Relaxed crystal structures

CsAgF5 (P4/nmm), relaxed in r2SCAN+rVV10:
{"group": "P4/nmm", "origin": 2, "cell": {"a": 7.81, "c": 4.18}, "sites": [["Cs", "2a", 0.75, 0.25, 0], ["Ag", "2c", 0.25, 0.25, 0.2672], ["F", "2c", 0.25, 0.25, 0.7678], ["F", "8j", 0.0775, 0.0775, 0.2659]]}

Cs2AgBiF11 (P1), relaxed in r2SCAN+rVV10:
{"group": "P1", "cell": {"a": 7.248, "b": 6.638, "c": 6.931, "alpha": 68.37, "beta": 67.07, "gamma": 68.96}, "sites": [["Ag", "1a", 0, 0, 0], ["Bi", "1a", 0.4837, 0.4976, 0.5019], ["Cs", "1a", 0.21, 0.2601, 0.259], ["Cs", "1a", 0.7539, 0.7398, 0.7471], ["F", "1a", 0.3, 0.0318, 0.8839], ["F", "1a", 0.9, 0.2919, 0.0438], ["F", "1a", 0.0297, 0.8795, 0.2854], ["F", "1a", 0.0725, 0.7073, 0.9654], ["F", "1a", 0.9412, 0.1175, 0.7284], ["F", "1a", 0.7728, 0.5365, 0.3919], ["F", "1a", 0.391, 0.8115, 0.5283], ["F", "1a", 0.5079, 0.3825, 0.8044], ["F", "1a", 0.1917, 0.4739, 0.6043], ["F", "1a", 0.5845, 0.1868, 0.4657], ["F", "1a", 0.4678, 0.6108, 0.1963]]}

CsAgF5 (P21), relaxed in r2SCAN+rVV10:
{"group": "P2_1", "cell": {"a": 6.276, "b": 5.085, "c": 7.838, "beta": 103.84}, "sites": [["Cs", "2a", 0.3015, 0.25, 0.6717], ["Ag", "2a", 0.1552, 0.1218, 0.1648], ["F", "2a", -0.1074, -0.0433, 0.014], ["F", "2a", 0.2015, -0.1911, 0.3334], ["F", "2a", 0.4144, 0.2789, 0.3116], ["F", "2a", 0.3337, -0.0269, 0.026], ["F", "2a", 0.9759, 0.2697, 0.3052]]}

RbAgF5 (P21), relaxed in r2SCAN+rVV10:
{"group": "P2_1", "cell": {"a": 6.013, "b": 4.907, "c": 7.473, "beta": 101.69}, "sites": [["Rb", "2a", 0.298, 0.25, 0.6733], ["Ag", "2a", 0.1694, 0.1194, 0.1687], ["F", "2a", 0.8719, 0.9369, -0.0032], ["F", "2a", 0.203, 0.805, 0.326], ["F", "2a", 0.4523, 0.2711, 0.3357], ["F", "2a", 0.3578, 0.9608, 0.022], ["F", "2a", 0.9764, 0.2675, 0.3178]]}

AgSbF9 (P1), relaxed in r2SCAN+rVV10:
{"group": "P1", "cell": {"a": 4.871, "b": 5.034, "c": 7.116, "alpha": 80.67, "beta": 104.72, "gamma": 119.44}, "sites": [["Ag", "1a", 0.993, 0.975, 0.987], ["Sb", "1a", 0.4567, 0.6455, 0.3584], ["F", "1a", 0.9048, 0.6208, 0.8354], ["F", "1a", 0.2678, 0.2755, 0.8346], ["F", "1a", 0.641, 0.009, 0.8307], ["F", "1a", 0.0988, 0.365, 0.1828], ["F", "1a", 0.7047, 0.6607, 0.1686], ["F", "1a", 0.3868, 0.96, 0.1713], ["F", "1a", 0.8313, 0.9689, 0.476], ["F", "1a", 0.1899, 0.6511, 0.5001], ["F", "1a", 0.5259, 0.3291, 0.4905]]}

AgF4 (Fdd2), relaxed in r2SCAN+rVV10:
{"group": "Fdd2", "cell": {"a": 9.311, "b": 10.076, "c": 5.494}, "sites": [["Ag", "8a", 0, 0, 0], ["F", "16b", 0.1167, 0.08, 0.2607], ["F", "16b", 0.1184, 0.0768, 0.7625]]}

Cs2AgF6 (I4/mmm), no spin, relaxed in r2SCAN+rVV10:
{"group": "I4/mmm", "cell": {"a": 6.164, "c": 9.264}, "sites": [["Cs", "4d", 0, 0.5, 0.25], ["Ag", "2a", 0, 0, 0], ["F", "4e", 0, 0, 0.2253], ["F", "8h", 0.2214, 0.2214, 0]]}

Cs2AgF6 (Cmc21), relaxed in r2SCAN+rVV10:
{"group": "Cmc2_1", "cell": {"a": 6.125, "b": 11.07, "c": 10.003}, "sites": [["Ag", "4a", 0, 0.327, 0.25], ["Cs", "4a", 0, 0.3449, 0.8668], ["Cs", "4a", 0, -0.0021, 0.5958], ["F", "4a", 0, 0.1624, 0.3551], ["F", "4a", 0, 0.4838, 0.1328], ["F", "8b", 0.2266, 0.3966, 0.3594], ["F", "8b", 0.2219, 0.2602, 0.1353]]}
